Relaxed structures from a DFT study of an O vacancy near the interface of amorphous SiO2 on β-Ga2O3(-201)

They can include metastable forms and reference structures, such as a clean host or a free molecule. Learned potentials proposed many of the starting structures, and made any amorphous part.

A periodic cell (Ga120O311Si66, charge +2), relaxed in HSE06:
497
Lattice="10.9108 10.5813 0 -10.2616 10.5813 0 0 0 27.0751" pbc="T T T"
Ga -6.483 6.865 0.313
Ga 4.111 6.812 0.381
Ga -2.271 11.178 0.371
Ga 8.326 11.19 0.363
Ga -0.335 2.914 0.652
Ga 1.747 4.772 0.698
Ga 0.019 13.495 0.654
Ga 2.101 15.364 0.705
O -0.809 1.134 0.844
O -0.498 11.723 0.849
O 3.85 15.77 0.84
O 3.491 5.164 0.919
O -4.763 7.188 0.923
O -2.534 9.406 0.91
O 8.052 9.416 0.895
O 5.829 7.188 0.954
O 1.417 3.036 1.107
O -1.606 6.581 1.074
O -1.267 17.152 1.075
O -8.171 10.919 1.22
O 2.364 10.954 1.215
O 1.753 13.645 1.167
Ga -4.203 8.849 1.331
O 0.19 8.907 1.266
Ga 6.382 8.861 1.313
O 0.509 19.499 1.272
O -7.547 8.013 1.407
O 3.03 8.012 1.384
O -3.319 12.228 1.409
O 7.266 12.236 1.398
O -4.29 4.495 1.479
O -5.444 10.115 1.544
O 5.126 10.128 1.487
O -6.145 12.965 1.486
O 4.437 12.983 1.491
O -3.966 15.07 1.479
O -1.524 3.887 1.582
O -1.181 14.465 1.583
O 0.823 5.997 1.683
O 1.165 16.581 1.695
Ga -5.701 14.666 2.23
Ga 4.886 14.688 2.223
Ga -4.008 6.122 2.348
Ga -1.547 8.465 2.266
Ga -10.12 10.676 2.28
Ga 0.473 10.685 2.271
Ga -4.942 11.801 2.332
Ga 5.642 11.809 2.314
Ga -2.813 13.823 2.28
Ga 7.762 13.825 2.296
Ga -3.674 16.697 2.35
Ga -1.225 19.055 2.273
Ga 1.471 7.564 2.422
Ga -7.06 9.62 2.428
Ga 3.52 9.629 2.389
Ga -7.789 12.681 2.397
Ga 2.802 12.696 2.426
Ga 1.806 18.145 2.444
Ga -0.9 5.479 2.542
Ga -0.56 16.063 2.547
O -3.384 8.017 2.986
O 7.209 8.031 2.984
O 0.783 1.538 3.303
O -8.88 9.327 3.342
O 1.714 9.326 3.32
O -1.056 10.065 3.255
O 9.517 10.073 3.261
O 1.11 12.115 3.324
O 2.975 3.673 3.407
O -5.51 5.692 3.402
O 5.083 5.688 3.403
O -0.536 7.304 3.418
O 3.313 14.275 3.419
O -0.209 17.891 3.425
O -2.628 5.351 3.465
O -6.782 11.332 3.465
O 3.805 11.33 3.455
O -4.475 13.458 3.451
O 6.11 13.464 3.457
O -2.294 15.933 3.453
O -3.899 10.698 3.646
O 6.678 10.705 3.627
O -2.059 2.293 3.655
O 0.126 4.391 3.732
O -6.052 8.553 3.696
O 4.534 8.562 3.66
O -1.733 12.877 3.654
O 0.458 14.98 3.748
O 2.311 6.545 3.782
O 2.642 17.128 3.805
Ga -2.224 11.197 4.145
Ga -0.363 2.693 4.192
Ga 1.841 4.824 4.212
Ga 4.037 6.896 4.229
Ga 6.19 9.067 4.24
Ga 8.348 11.202 4.16
Ga -0.036 13.28 4.185
Ga 2.172 15.411 4.239
Ga -6.544 6.886 4.269
Ga -4.391 9.06 4.255
Ga -9.037 9.422 5.229
Ga 1.556 9.421 5.2
Ga -2.806 5.226 5.3
Ga -0.646 7.316 5.272
Ga -6.839 11.51 5.3
Ga 3.749 11.512 5.296
Ga -4.653 13.652 5.25
Ga 5.923 13.664 5.26
Ga -2.473 15.81 5.28
Ga -0.319 17.912 5.285
O 1.028 7.78 5.85
O -3.304 3.558 5.872
O -1.119 5.657 5.905
O -7.368 9.842 5.861
O 3.217 9.84 5.854
O -5.163 11.992 5.882
O 5.421 11.994 5.88
O -2.973 14.143 5.862
O -0.794 16.243 5.899
O 1.355 18.358 5.871
O -3.997 6.407 6.043
O 6.603 6.418 6.022
O -1.85 8.496 5.999
O 8.737 8.529 5.987
O -10.197 10.621 6.02
O 0.4 10.606 6.006
O -2.349 11.29 6.03
O 8.216 11.306 6.045
O -0.488 2.808 6.068
O 1.676 4.91 6.079
O -6.733 7.026 6.116
O 3.852 7.033 6.078
O -4.557 9.165 6.083
O 6.015 9.174 6.067
O -7.993 12.71 6.088
O 2.601 12.712 6.091
O -0.154 13.387 6.062
O -5.815 14.824 6.058
O 4.773 14.829 6.099
O 2.012 15.49 6.107
Ga 5.057 5.797 7.034
Ga 2.081 6.665 7.029
Ga -1.18 10.027 6.997
Ga 9.396 10.051 7.021
Ga -1.937 13.031 7.033
Ga 0.7 1.56 7.075
Ga -2.286 2.46 7.069
Ga 2.905 3.654 7.071
Ga -0.072 4.539 7.095
Ga -5.531 5.788 7.101
Ga -3.384 7.919 7.095
Ga 7.203 7.954 7.069
Ga -6.351 8.802 7.119
Ga 4.239 8.802 7.104
Ga -4.154 10.929 7.103
Ga 6.419 10.954 7.121
Ga 1.045 12.125 7.056
Ga 3.231 14.245 7.114
Ga 0.263 15.125 7.089
Ga 2.414 17.249 7.084
O 3.267 5.401 8.048
O -1.094 1.225 8.089
O 1.099 3.313 8.148
O 0.564 6.08 8.135
O -5.139 7.556 8.093
O 5.441 7.553 8.07
O -7.899 8.201 8.12
O 2.697 8.163 8.115
O -2.954 9.677 8.07
O 7.604 9.695 8.072
O -5.723 10.362 8.114
O 4.856 10.352 8.124
O -0.735 11.789 8.053
O -3.457 12.448 8.133
O -1.308 14.535 8.139
O 3.595 15.994 8.126
O 0.865 16.659 8.129
O -1.634 3.953 8.157
O -0.173 8.958 8.249
O 7.098 12.463 8.181
O 1.428 13.885 8.153
O -4.498 4.725 8.341
O -2.342 6.818 8.305
O -8.557 11.084 8.331
O 2.028 11.057 8.337
O -4.19 15.316 8.281
O -2.003 17.451 8.26
O 0.152 19.555 8.252
O -6.334 13.217 8.392
O 4.236 13.192 8.397
Ga -0.644 7.276 8.79
Ga -9.067 9.404 8.848
Ga 1.529 9.368 8.832
Ga -2.498 15.773 8.756
Ga -0.306 17.876 8.806
Ga -2.811 5.141 8.898
Ga -4.625 13.635 8.901
Ga -6.876 11.538 8.955
Ga 3.705 11.52 8.984
Ga 5.915 13.647 8.971
Ga 3.099 5.457 9.846
Ga -1.255 1.318 9.926
Ga -5.332 7.679 9.942
Ga 5.231 7.691 9.917
Ga -3.137 9.808 9.923
Ga 7.4 9.826 9.931
Ga -0.817 11.85 9.87
Ga 0.908 3.404 10.012
Ga 1.321 13.973 10.013
Ga 3.436 16.118 9.97
O 4.755 5.979 10.418
O -3.611 8.098 10.402
O 6.951 8.104 10.391
O -1.417 10.235 10.423
O 9.122 10.236 10.407
O -5.787 5.985 10.48
O 0.39 1.755 10.588
O 2.588 3.861 10.605
O 0.798 12.316 10.571
O 2.958 14.471 10.629
O -2.609 15.849 10.637
O -0.755 7.3 10.656
O -6.416 8.912 10.691
O 4.167 8.923 10.696
O 1.332 9.306 10.674
O -0.436 17.887 10.664
O 1.635 20.01 10.686
O -2.951 5.185 10.778
O -4.269 10.93 10.792
O -7.117 11.723 10.78
O 3.48 11.742 10.805
O -4.477 13.814 10.763
O 5.916 13.805 10.839
O 2.331 17.326 10.803
O -0.296 4.539 10.887
O 6.293 10.92 10.871
O 2.122 6.548 11.012
O 0.128 15.087 10.968
O -1.787 12.843 11.222
O 8.62 12.838 11.28
Ga -2.648 7.021 11.58
Ga -0.344 9.126 11.598
Ga -2.303 17.638 11.559
Ga -0.055 19.747 11.583
Ga 0.332 6.141 11.718
Ga -7.909 8.358 11.749
Ga -1.56 14.718 11.677
Ga -4.53 15.507 11.659
Ga 0.778 16.759 11.722
Ga 2.693 8.424 11.786
Ga 6.043 15.506 11.785
Ga -5.932 10.425 11.937
Ga -8.804 11.254 11.893
Ga 1.85 11.314 11.917
Ga -3.841 12.385 11.927
Ga -1.848 4.088 11.977
Ga 4.693 10.423 12.004
Ga 6.731 12.412 12.003
Ga -6.765 13.307 11.999
Ga 3.88 13.378 12.004
O -1.935 8.623 12.439
O 8.642 8.621 12.46
O 6.364 6.405 12.568
O -4.22 6.457 12.639
O 0.162 10.729 12.624
O 10.682 10.727 12.64
O 4.193 4.387 12.68
Ga 2.95 5.707 12.735
O -7.655 10.005 12.68
O 2.946 10.044 12.709
O -5.487 12.165 12.746
O 0.738 7.841 12.834
Ga -1.125 11.925 12.831
O 5.07 12.155 12.814
O 4.513 14.993 12.838
O -1.218 16.537 12.833
O 1.066 18.478 12.822
O 1.908 2.287 12.945
O -1.612 5.939 12.896
Ga 9.423 11.962 12.935
O 2.198 12.931 12.935
O 1.261 5.138 13.037
O -6.935 7.281 13.02
O 3.627 7.322 13.04
O -2.989 14.224 13.019
O 1.704 15.744 13.064
O 5.676 9.271 13.235
O -4.897 9.367 13.17
O 7.292 14.242 13.167
O -2.774 11.315 13.265
O -0.908 3.072 13.362
O 7.792 11.273 13.364
Ga -3.117 9.494 13.494
Ga 7.45 9.452 13.535
Ga 3.411 16.259 13.576
Ga -5.205 7.63 13.738
O -0.694 13.596 13.72
Ga 0.832 3.511 13.794
Ga 5.381 7.494 13.77
Ga 1.179 14.133 13.83
Si -1.723 17.133 14.339
Si -2.197 6.586 14.368
Si -2.159 14.198 14.438
Si 0.95 18.523 14.449
O 7.399 7.704 14.49
O -3.237 7.851 14.502
Si 0.591 7.855 14.472
Si -3.613 3.869 14.818
O -0.853 7.291 14.933
O 0.895 9.361 14.941
O -0.431 17.873 14.981
O 1.229 20.019 14.963
O -2.783 5.251 15.112
O -2.055 15.684 15.063
O 2.026 17.495 15.079
O 1.585 6.795 15.184
O -5.741 7.221 15.43
O 0.856 4.138 15.506
O 4.863 7.031 15.452
O -2.613 13.081 15.504
O 7.938 13.123 15.52
O 5.822 14.587 15.509
O 1.035 14.84 15.496
O -1.041 10.93 15.582
O 3.454 15.739 15.637
O 9.551 10.96 15.662
Si 0.484 10.47 16.028
Si 1.842 16.137 15.97
O 1.428 11.797 16.137
Si 0.768 21.017 16.131
Si 1.12 5.579 16.151
O 1.064 1.204 16.337
O 3.553 13.353 16.333
Si -2.175 11.783 16.399
Si 8.384 11.853 16.405
Si 4.48 14.663 16.386
O -7.045 13.549 16.638
Si 4.889 7.88 16.782
Si -5.733 7.97 16.812
O 3.894 9.189 16.819
O -6.696 9.302 16.89
O -3.432 10.891 16.899
O 7.169 10.913 16.915
O -0.09 6.003 17.135
O 6.403 8.424 17.111
O 2.404 5.459 17.154
O -4.221 8.432 17.234
Si 2.438 12.552 17.189
Si -8.114 12.5 17.266
O 0.528 9.717 17.429
O 1.289 16.583 17.388
O 0.865 20.145 17.466
O -1.711 1.79 17.687
Si 3.048 4.156 17.732
O -1.377 12.268 17.697
O 4.712 15.098 17.934
O -6.378 7.08 18.025
Si 6.73 9.736 17.984
Si -3.855 9.774 18.047
O 3.32 11.52 18.019
O 4.358 7.055 18.084
Si 3.786 10.009 18.22
O -7.297 11.541 18.198
O -2.123 14.69 18.227
O -2.399 4.238 18.313
Si -6.798 10.017 18.343
O 1.663 13.477 18.275
O 1.705 3.178 18.451
O 4.248 4.491 18.714
Si -0.173 6.393 18.692
O -1.116 16.97 18.746
O 5.33 10.068 18.776
Si 0.504 16.827 18.785
Si -2.085 2.77 18.89
Si 0.975 9.247 18.9
O -5.252 10.116 18.863
Si -1.78 13.264 18.887
Si 5.059 16.4 18.871
O -4.262 5.993 18.977
O 7.961 9.474 19.015
O -3.787 16.584 18.98
Si 1.284 19.766 18.988
Si 4.878 5.978 19.13
O -1.715 6.605 19.103
O 0.676 7.682 19.065
O 2.569 9.411 19.132
O -2.612 9.573 19.064
O -8.033 9.405 19.209
Si -2.321 15.98 19.183
Si -2.812 5.451 19.315
O 1.043 18.224 19.345
O 0.473 5.182 19.556
O -3.137 12.759 19.613
O 7.483 12.827 19.619
O -0.692 2.787 19.743
Si 1.008 13.965 19.687
O 0.903 15.578 19.706
Si 0.662 3.628 19.794
O -0.477 13.335 19.832
O 0.227 20.668 19.836
O -0.043 10.08 19.855
Si -1.586 9.797 20.312
Si 8.944 9.755 20.28
O 4.455 16.373 20.368
O 4.351 6.284 20.612
O -2.247 15.489 20.715
O -2.75 4.842 20.798
O 1.841 13.565 20.988
O 8.314 10.966 21.119
Si -3.288 12.146 21.115
Si 7.201 12.115 21.063
O 1.408 3.386 21.155
O -2.136 11.03 21.183
O 5.694 11.537 21.165
O -1.483 8.534 21.313
O -4.752 11.493 21.321
O -1.169 19.116 21.331
O -7.25 10.334 21.707
O 3.243 10.279 21.747
Si 4.617 16.114 21.984
Si 4.469 5.738 22.138
O -6.742 12.94 22.081
Si -2.921 14.951 22.09
Si -3.398 4.251 22.162
Si 4.435 11.347 22.174
Si -6.129 11.463 22.165
O 7.545 13.216 22.186
O -2.945 13.333 22.15
O 5.956 15.237 22.213
O -4.465 15.405 22.202
Si 2.405 3.452 22.432
O 3.808 12.799 22.422
Si 2.606 13.856 22.382
O 3.276 15.322 22.43
O 3.141 4.88 22.511
O 1.228 19.428 22.49
O 0.863 8.747 22.594
Si -0.787 8.58 22.781
Si -8.417 9.841 22.789
Si -0.406 19.26 22.766
O -6.128 6.846 22.915
Si 2.137 9.747 22.869
O 4.6 6.982 23.138
O -9.064 11.244 23.232
O -1.994 15.549 23.25
O -2.435 4.803 23.32
O 1.475 11.111 23.389
O -1.282 7.226 23.52
O -1.395 9.882 23.536
O 9.319 10.034 23.49
O 5.045 10.874 23.59
O -0.857 17.949 23.6
O -5.779 11.203 23.718
O 1.606 13.657 23.662
O 1.539 3.134 23.778
O 3.084 9.174 24.042
O -7.548 9.26 24.01
Si -2.365 6.183 24.165
O -3.885 6.665 24.234
Si -1.932 16.865 24.185
O 6.838 6.828 24.348
Si -5.393 7.216 24.348
Si 0.969 1.738 24.396
Si 1.092 12.298 24.382
O -5.072 8.809 24.507
Si 5.296 7.211 24.6
Si -6.191 9.936 24.62
O -0.495 12.155 24.634
Si 4.387 9.912 24.695
O -0.606 1.619 24.754
Si -1.354 10.773 24.877
Si 9.362 10.848 24.886
O 5.434 8.768 25.07
O -6.306 6.771 25.584
O 8.042 11.334 25.643
O -1.499 16.398 25.645
O -1.91 5.851 25.658
O 4.375 6.506 25.694
O -2.665 11.232 25.664
O -8.527 11.979 25.789
O -0.662 9.737 25.934
O 9.955 9.715 25.904
O 1.756 12.088 25.865
O 3.968 10.743 26.021
O -6.469 10.43 26.135
O 0.229 7.26 26.302
O -8.758 9.368 26.343
O 1.803 9.424 26.326
O 0.589 17.825 26.331
Si 2.489 10.855 26.649
O 0.111 4.661 26.713
Si 0.377 8.808 26.692
Si -7.965 10.733 26.672
O 0.475 15.226 26.729
Si 0.715 19.377 26.701
Si -0.798 6.074 26.784
Si -0.433 16.639 26.804

A periodic cell (Ga120O311Si66, charge +1, net moment 1 μB), relaxed in HSE06:
497
Lattice="10.9108 10.5813 0 -10.2616 10.5813 0 0 0 27.0751" pbc="T T T"
Ga 4.1 6.84 0.323
Ga -6.484 6.859 0.309
Ga -2.269 11.186 0.373
Ga 8.324 11.192 0.379
Ga -0.326 2.908 0.659
Ga 1.751 4.777 0.693
Ga 0.006 13.488 0.652
Ga 2.085 15.363 0.691
O -0.486 11.71 0.841
O 3.837 15.767 0.834
O -0.807 1.128 0.851
O 3.502 5.177 0.858
O -4.765 7.192 0.923
O 5.822 7.19 0.917
O -2.541 9.413 0.911
O 8.051 9.415 0.904
O -1.291 17.12 1.046
O 1.424 3.041 1.119
O -1.619 6.549 1.055
O 1.753 13.63 1.125
O -8.187 10.907 1.232
O 2.382 10.922 1.221
Ga -4.209 8.853 1.338
O 0.171 8.898 1.269
Ga 6.381 8.854 1.321
O 0.497 19.481 1.273
O -7.543 8.012 1.405
O 3.036 8.014 1.386
O -3.32 12.229 1.418
O 7.269 12.237 1.416
O -4.293 4.492 1.477
O -5.449 10.123 1.547
O 5.14 10.125 1.527
O -6.147 12.971 1.493
O 4.442 12.978 1.489
O -3.971 15.066 1.469
O -1.517 3.876 1.592
O -1.188 14.451 1.588
O 0.83 5.994 1.691
O 1.164 16.576 1.695
Ga -5.707 14.681 2.218
Ga 4.881 14.688 2.216
Ga -3.147 3.249 2.308
Ga -4.008 6.12 2.343
Ga -1.553 8.478 2.282
Ga -10.108 10.676 2.283
Ga 0.476 10.676 2.274
Ga -4.944 11.808 2.345
Ga 5.644 11.811 2.335
Ga -2.821 13.826 2.296
Ga -3.68 16.697 2.328
Ga -1.227 19.068 2.285
Ga 1.481 7.56 2.424
Ga -7.061 9.623 2.433
Ga 3.524 9.625 2.408
Ga -7.788 12.692 2.413
Ga 2.8 12.695 2.409
Ga 1.809 18.142 2.435
Ga -0.897 5.479 2.539
Ga -0.567 16.061 2.53
O -3.387 8.021 2.988
O 7.201 8.024 2.976
O 0.785 1.544 3.312
O -8.88 9.325 3.342
O 1.71 9.323 3.326
O -1.058 10.072 3.263
O 9.525 10.078 3.266
O 1.111 12.122 3.306
O 2.974 3.696 3.4
O -5.513 5.696 3.394
O 5.077 5.696 3.385
O -0.55 7.302 3.42
O 3.302 14.28 3.398
O -2.305 15.924 3.443
O -0.224 17.885 3.416
O -2.632 5.344 3.461
O -6.782 11.34 3.475
O 3.806 11.338 3.459
O -4.477 13.465 3.461
O 6.109 13.468 3.464
O 6.69 10.703 3.642
O -2.055 2.297 3.666
O 0.13 4.398 3.74
O -6.05 8.554 3.698
O 4.534 8.556 3.674
O -3.897 10.697 3.652
O -1.733 12.875 3.661
O 0.455 14.98 3.737
O 2.315 6.55 3.79
O 2.642 17.132 3.803
Ga -0.358 2.701 4.202
Ga 1.842 4.832 4.235
Ga 4.041 6.89 4.248
Ga 6.191 9.066 4.246
Ga -2.226 11.2 4.164
Ga 8.357 11.205 4.171
Ga -0.034 13.281 4.185
Ga 2.168 15.414 4.232
Ga -6.543 6.886 4.272
Ga -4.392 9.062 4.268
Ga -9.031 9.425 5.234
Ga 1.56 9.416 5.214
Ga -2.804 5.232 5.3
Ga -0.641 7.319 5.284
Ga -6.836 11.52 5.317
Ga 3.754 11.518 5.3
Ga -4.657 13.663 5.266
Ga 5.932 13.667 5.269
Ga -2.476 15.814 5.276
Ga -0.317 17.913 5.281
O 3.226 9.844 5.848
O -3.295 3.562 5.875
O -1.117 5.656 5.902
O 1.034 7.776 5.857
O -7.359 9.844 5.863
O -5.155 11.995 5.889
O 5.428 11.996 5.881
O -2.97 14.146 5.862
O -0.792 16.242 5.887
O 1.358 18.359 5.863
O -3.991 6.416 6.046
O 6.599 6.419 6.022
O -1.844 8.505 6.009
O 8.742 8.535 5.979
O -10.187 10.627 6.022
O 0.402 10.608 6.009
O -2.351 11.297 6.046
O -0.475 2.818 6.078
O 1.686 4.917 6.1
O -6.725 7.027 6.118
O 3.855 7.033 6.095
O -4.554 9.168 6.094
O 6.022 9.176 6.071
O 8.228 11.313 6.051
O -7.982 12.725 6.105
O 2.608 12.72 6.09
O -0.147 13.389 6.06
O -5.818 14.834 6.078
O 4.78 14.834 6.1
O 2.019 15.492 6.1
Ga -1.174 10.031 7.015
Ga 9.404 10.056 7.023
Ga -1.941 13.039 7.046
Ga 0.712 1.568 7.085
Ga -2.275 2.469 7.076
Ga 2.909 3.673 7.118
Ga -0.066 4.549 7.109
Ga -5.522 5.793 7.108
Ga 5.052 5.801 7.066
Ga 2.087 6.668 7.072
Ga -3.376 7.926 7.108
Ga 7.209 7.955 7.067
Ga -6.341 8.807 7.13
Ga 4.243 8.809 7.109
Ga -4.152 10.946 7.128
Ga 6.429 10.959 7.126
Ga 1.05 12.131 7.057
Ga 3.238 14.249 7.118
Ga 0.268 15.126 7.084
Ga 2.421 17.25 7.083
O -1.078 1.233 8.089
O 3.273 5.416 8.109
O 0.547 6.09 8.126
O -5.131 7.557 8.106
O 5.456 7.558 8.074
O -7.896 8.205 8.112
O 2.699 8.197 8.105
O -2.955 9.688 8.087
O 7.618 9.701 8.072
O -5.72 10.368 8.124
O 4.865 10.359 8.121
O -0.734 11.794 8.056
O -1.298 14.541 8.132
O 3.603 15.993 8.129
O 0.87 16.663 8.115
O 1.118 3.325 8.17
O -1.625 3.959 8.168
O -3.46 12.469 8.16
O 7.107 12.47 8.178
O 1.437 13.889 8.153
O -1.991 17.454 8.248
O 0.161 19.559 8.247
O -4.483 4.729 8.339
O -2.331 6.829 8.313
O -0.166 8.965 8.27
O -8.545 11.088 8.335
O 2.038 11.067 8.329
O -4.176 15.317 8.289
O -6.32 13.214 8.408
O 4.251 13.197 8.4
Ga -0.635 7.283 8.829
Ga -9.058 9.408 8.846
Ga -2.486 15.778 8.759
Ga -0.296 17.879 8.801
Ga -2.8 5.154 8.905
Ga 1.535 9.384 8.857
Ga -6.869 11.541 8.98
Ga 3.713 11.526 8.981
Ga -4.63 13.658 8.953
Ga 5.93 13.653 8.98
Ga -1.229 1.342 9.925
Ga 3.109 5.526 9.949
Ga 5.277 7.683 9.923
Ga -3.144 9.819 9.946
Ga 7.423 9.848 9.933
Ga -0.817 11.852 9.874
Ga 0.974 3.416 10.041
Ga -5.307 7.668 9.965
Ga 1.328 13.963 10.018
Ga 3.454 16.104 9.979
O 4.8 5.983 10.441
O -3.59 8.102 10.428
O 6.989 8.12 10.392
O -1.423 10.243 10.438
O 9.146 10.256 10.407
O -5.767 5.97 10.483
O 0.419 1.771 10.591
O 2.651 3.883 10.64
O 0.797 12.312 10.573
O 2.971 14.454 10.631
O -2.571 15.866 10.625
O -0.744 7.298 10.689
O -6.395 8.912 10.691
O 4.206 8.906 10.699
O 1.345 9.41 10.7
O -0.413 17.889 10.655
O 1.653 20.002 10.681
O -2.906 5.197 10.781
O 2.039 6.766 10.774
O 6.305 10.947 10.849
O -4.268 10.96 10.807
O -7.108 11.731 10.8
O 3.482 11.716 10.804
O 5.944 13.819 10.841
O -4.51 13.856 10.821
O 2.343 17.318 10.789
O -0.199 4.567 10.947
O 0.143 15.083 10.969
O -1.789 12.853 11.219
O 8.644 12.868 11.259
Ga -2.261 17.633 11.538
Ga -2.601 7.024 11.608
Ga -0.338 9.125 11.6
Ga -0.027 19.757 11.58
Ga 0.521 6.164 11.703
Ga -7.895 8.357 11.739
Ga -1.557 14.727 11.671
Ga 0.798 16.752 11.72
Ga 2.736 8.335 11.759
Ga -4.597 15.536 11.758
Ga 6.047 15.498 11.816
Ga -5.928 10.445 11.945
Ga 1.851 11.232 11.888
Ga -8.775 11.269 11.907
Ga -1.805 4.13 11.97
Ga 4.696 10.425 11.977
Ga -3.847 12.411 11.964
Ga 6.737 12.431 12.005
Ga 3.856 13.368 12.031
Ga -6.757 13.376 12.065
O -1.915 8.634 12.472
O 8.68 8.62 12.458
O 6.422 6.416 12.586
O -4.214 6.463 12.633
O 0.16 10.725 12.643
O 10.702 10.74 12.631
O -7.643 9.998 12.682
O 2.97 9.972 12.701
O 0.704 7.833 12.838
Ga -1.12 11.928 12.818
O -5.496 12.182 12.772
O 5.069 12.153 12.803
O -1.196 16.532 12.829
O 1.084 18.464 12.816
O 4.239 4.393 12.89
O -1.626 5.93 12.948
Ga 9.442 11.982 12.898
O 2.192 12.889 12.934
O 4.504 14.989 12.851
O 1.91 2.296 12.957
O 1.457 5.139 13.031
O 3.698 7.229 13.008
O -6.927 7.271 12.995
O -2.981 14.216 13.028
O 1.721 15.728 13.058
O 5.733 9.317 13.201
O -4.881 9.376 13.171
O 7.272 14.231 13.181
O -0.911 3.091 13.334
O -2.765 11.324 13.281
O 7.815 11.296 13.335
Ga -3.105 9.497 13.517
Ga 7.507 9.479 13.528
Ga 3.414 16.267 13.601
Ga 0.818 3.542 13.748
Ga 3.112 5.664 13.664
Ga -5.201 7.637 13.717
Ga 5.444 7.566 13.72
O -0.683 13.594 13.719
Ga 1.192 14.118 13.818
Si -1.714 17.134 14.327
Si -2.2 6.551 14.414
Si -2.14 14.197 14.439
Si 0.96 18.508 14.445
O 7.429 7.731 14.491
O -3.213 7.84 14.517
Si 0.533 7.863 14.468
Si -3.628 3.837 14.835
O 0.841 9.362 14.94
O -0.834 7.199 15.039
O -0.412 17.841 14.978
O 1.21 20.003 14.952
O 1.638 6.852 15.082
O -2.061 15.689 15.055
O 2.04 17.472 15.068
O -2.828 5.233 15.151
O 0.653 4.211 15.44
O 4.855 7.177 15.4
O -5.779 7.261 15.397
O -2.583 13.084 15.514
O 7.954 13.101 15.523
O 5.796 14.52 15.517
O 1.042 14.822 15.49
O 3.077 5.134 15.702
O -1.049 10.895 15.657
O 9.505 10.899 15.683
O 3.456 15.724 15.66
Si 1.429 5.492 15.969
Si 1.839 16.122 15.976
Si 0.463 10.404 16.105
Si 0.733 20.958 16.158
O 1.421 11.712 16.284
O 1.021 1.085 16.445
Si -2.177 11.788 16.425
Si 8.373 11.829 16.423
O 3.51 13.362 16.427
Si 4.477 14.65 16.421
O -7.272 13.386 16.525
Si 4.012 4.043 16.575
Si -5.766 8.034 16.768
Si 4.849 7.994 16.753
O 3.886 9.324 16.82
O -6.713 9.374 16.857
O -3.462 10.938 16.913
O 7.113 10.936 16.917
O 6.368 8.464 17.13
O -4.242 8.484 17.158
Si 2.407 12.552 17.294
Si 1.978 1.948 17.438
O 0.879 5.916 17.396
O 0.51 9.518 17.436
O 1.263 16.577 17.384
O 0.759 19.989 17.438
O -1.389 12.273 17.73
O 9.159 12.309 17.74
O 4.771 15.139 17.939
O -6.381 7.126 17.98
O 4.232 7.123 17.989
Si -3.885 9.789 18.027
Si 6.708 9.772 18.008
O 4.283 4.554 18.098
O -2.553 4.15 18.2
O 3.316 11.584 18.176
O -2.185 14.69 18.182
Si -6.825 10.084 18.32
Si 3.775 10.059 18.274
O -7.286 11.613 18.285
O 1.584 13.481 18.337
O 1.173 2.874 18.479
O -1.509 6.435 18.713
O -1.169 16.981 18.683
O -4.17 6.131 18.817
Si 0.107 6.263 18.778
O 5.317 10.079 18.829
Si 5.145 16.48 18.814
O -3.85 16.63 18.791
Si 0.451 16.838 18.767
Si -2.23 2.733 18.89
Si 4.804 5.911 18.868
Si 0.967 9.182 18.949
O -5.271 10.109 18.855
Si -1.852 13.282 18.885
O -2.633 9.54 19.029
O 7.95 9.513 19.02
Si 1.26 19.733 18.957
Si -2.747 5.472 19.117
O -8.062 9.398 19.136
O 2.557 9.406 19.141
Si -2.405 16.013 19.091
O 0.707 7.641 19.312
O 1.01 18.204 19.376
O -3.225 12.765 19.575
O 7.302 12.787 19.562
Si 0.907 13.992 19.728
O 0.813 15.599 19.711
Si 0.492 3.446 19.835
O 0.443 5.055 19.772
O -0.068 10.085 19.823
O 0.242 20.672 19.814
O -1.003 2.84 19.93
O -0.582 13.376 19.871
Si -1.613 9.797 20.273
Si 8.958 9.801 20.264
O 4.575 16.465 20.326
O 4.276 5.984 20.387
O -2.4 15.541 20.634
O -2.752 4.989 20.657
O -2.177 11.036 21.12
O 8.383 11.047 21.089
Si -3.345 12.134 21.075
Si 7.208 12.137 21.053
O 1.7 13.627 21.058
O 1.257 3.111 21.188
O -1.513 8.557 21.308
O 5.767 11.449 21.279
O -4.791 11.459 21.312
O -1.201 19.157 21.317
O -7.297 10.292 21.715
O 3.275 10.279 21.731
Si 4.669 16.167 21.936
Si -3.341 4.349 22.03
Si 4.368 5.615 21.977
Si -2.993 14.94 22.022
O -6.772 12.901 22.09
O -2.966 13.323 22.093
O 7.593 13.313 22.084
Si -6.17 11.424 22.156
Si 4.421 11.39 22.169
O 3.83 12.873 22.188
O -4.553 15.317 22.168
O 6.008 15.298 22.169
Si 2.626 13.913 22.345
O 3.31 15.374 22.342
Si 2.307 3.36 22.381
O 3.011 4.812 22.367
O 0.855 8.79 22.545
O 1.179 19.401 22.525
Si -0.792 8.649 22.764
Si -8.451 9.801 22.81
Si 2.134 9.774 22.829
Si -0.463 19.261 22.763
O -6.107 6.873 22.911
O 4.504 6.889 22.961
O -2.371 4.911 23.182
O -2.021 15.526 23.157
O -9.086 11.199 23.282
O 1.49 11.163 23.308
O -1.342 9.99 23.503
O 9.265 10.029 23.5
O -1.291 7.33 23.557
O -0.959 17.948 23.57
O 4.854 11.082 23.692
O -5.804 11.162 23.707
O 1.753 13.676 23.713
O 1.519 3.102 23.795
O -7.563 9.211 24.017
O 3.039 9.187 24.027
Si -2.347 6.22 24.129
Si -2.003 16.819 24.127
O -3.876 6.663 24.249
O 6.729 6.669 24.273
Si 0.936 1.72 24.414
Si -5.385 7.209 24.356
Si 5.214 7.189 24.415
Si 1.211 12.303 24.389
O -5.078 8.8 24.553
Si -6.217 9.911 24.626
O 5.498 8.77 24.698
Si 4.372 9.895 24.654
O -0.368 12.18 24.724
O -0.644 1.613 24.759
Si -1.293 10.822 24.885
Si 9.327 10.844 24.894
O -1.887 5.807 25.605
O -6.306 6.742 25.581
O 4.282 6.662 25.604
O -1.539 16.376 25.591
O -2.605 11.306 25.659
O 8.013 11.326 25.663
O -8.58 11.97 25.823
O 1.95 12.016 25.817
O -0.682 9.71 25.916
O 9.934 9.715 25.909
O -6.503 10.429 26.133
O 4.046 10.495 26.121
O 0.211 7.239 26.304
O 1.778 9.384 26.331
O 0.542 17.817 26.307
O -8.782 9.349 26.351
O 0.11 4.644 26.718
Si 0.349 8.787 26.693
Si -7.997 10.719 26.681
Si 2.55 10.762 26.665
O 0.447 15.222 26.717
Si 0.686 19.363 26.699
Si -0.815 6.047 26.764
Si -0.481 16.622 26.76
